Relaxed crystal structures

Ag2HgGeTe2Se2 (C2), relaxed in r2SCAN+rVV10:
{"group": "C2", "cell": {"a": 13.499, "b": 6.108, "c": 6.079, "beta": 115.28}, "sites": [["Ag", "4c", 0.2451, 0, 0.2891], ["Hg", "2a", 0, 0.4065, 0], ["Ge", "2b", 0, 0.9214, 0.5], ["Te", "4c", 0.1357, 0.1824, 0.8364], ["Se", "4c", 0.1112, 0.7208, 0.3556]]}

AgAlTeSe (I212121), relaxed in r2SCAN+rVV10:
{"group": "I2_12_12_1", "cell": {"a": 6.078, "b": 6.281, "c": 11.382}, "sites": [["Ag", "4c", 0, 0.25, 0.1107], ["Al", "4c", 0, 0.25, 0.6164], ["Te", "4a", 0.7328, 0, 0.25], ["Se", "4b", 0.25, 0.9593, 0]]}

In2Te2Se (Cc), relaxed in r2SCAN+rVV10:
{"group": "Cc", "cell": {"a": 7.445, "b": 12.829, "c": 7.536, "beta": 109.44}, "sites": [["In", "4a", 0, 0.0895, 0], ["In", "4a", 0.046, 0.2575, 0.5094], ["Te", "4a", 0.1494, 0.2773, 0.9034], ["Te", "4a", 0.1939, 0.076, 0.3937], ["Se", "4a", 0.1397, 0.4185, 0.3629]]}

Sn2Te2Se (R-3m), relaxed in r2SCAN+rVV10:
{"group": "R-3m", "cell": {"a": 4.171, "c": 29.646}, "sites": [["Sn", "6c", 0, 0, 0.3924], ["Te", "6c", 0, 0, 0.2178], ["Se", "3a", 0, 0, 0]]}

In2Te2Se (Cc), relaxed in r2SCAN+rVV10:
{"group": "Cc", "cell": {"a": 7.457, "b": 12.865, "c": 7.357, "beta": 108.24}, "sites": [["In", "4a", 0, 0.0804, 0], ["In", "4a", 0.0267, 0.2462, 0.4898], ["Te", "4a", 0.1281, 0.2702, 0.889], ["Se", "4a", 0.1635, 0.0758, 0.3778], ["Te", "4a", 0.1169, 0.425, 0.3364]]}

Ag2HgGeTe2Se2 (C2), relaxed in r2SCAN+rVV10:
{"group": "C2", "cell": {"a": 8.786, "b": 11.877, "c": 6.313, "beta": 135.56}, "sites": [["Ag", "2a", 0, 0, 0], ["Ge", "2a", 0, 0.4965, 0], ["Hg", "2b", 0, 0.2442, 0.5], ["Ag", "2b", 0, 0.7157, 0.5], ["Se", "4c", 0.2691, 0.1078, -0.0072], ["Te", "4c", 0.7543, 0.8711, 0.4807]]}
